Relaxed surfaces of SbF3 (Ama2)

Miller indices refer to the conventional cell with roughly a = 7.3 Å, b = 7.5 Å, c = 5.0 Å. A slab's termination, or an adsorbate's site, needn't be the most stable one. Unless it was free, the lattice is the bulk crystal's, which may come from another functional.

A (100) slab (12 F and 4 Sb atoms), relaxed in r2SCAN+rVV10:
16
Lattice="4.3455 0 0 -1.7802 3.9641 0 0 0 27.663" pbc="T T F"
F -0.484 1.719 7.081
Sb -0.384 3.115 8.39
F 1.579 2.727 8.506
F -0.586 1.698 9.706
F 1.843 0.098 10.719
Sb 3.101 0.842 12.03
F 1.902 2.418 12.036
F 1.823 0.056 13.301
F -0.695 1.686 14.362
F 1.426 2.725 15.627
Sb -0.503 3.174 15.633
F -0.666 1.721 16.944
F 1.789 0.161 17.957
F 1.841 2.558 19.157
Sb 2.999 0.926 19.273
F 1.766 0.263 20.582

A (120) slab (24 F and 8 Sb atoms), relaxed in r2SCAN+rVV10:
32
Lattice="4.7218 0 0 -2.3609 8.0778 0 0 0 26.2552" pbc="T T F"
F 1.381 7.791 6.949
Sb 0.252 1.181 7.136
F 2.936 5.062 7.623
F 3.391 2.13 7.712
F 1.026 3.147 8.123
F 0.636 0.545 8.911
Sb 2.449 4.108 9.19
F 0.953 5.356 9.45
F -1.406 6.101 10.3
Sb 0.076 7.419 10.411
F 0.809 3.038 10.956
F 3.494 1.339 11.436
F 1.128 0.184 11.618
F 0.68 6.497 12.013
Sb 0.114 2.235 12.584
F 3.471 3.661 12.564
F 1.11 4.256 13.691
Sb 2.475 5.683 13.671
F 3.041 1.42 14.242
F -1.232 7.733 14.637
F 1.133 6.578 14.82
F 3.17 4.879 15.299
Sb 2.436 0.498 15.844
F 0.955 1.816 15.956
F 3.314 2.561 16.806
Sb 0.088 3.809 17.065
F -1.725 7.372 17.344
F -1.335 4.77 18.133
F 1.03 5.787 18.544
F 0.575 2.856 18.632
Sb 2.613 6.736 19.12
F 3.741 0.127 19.306
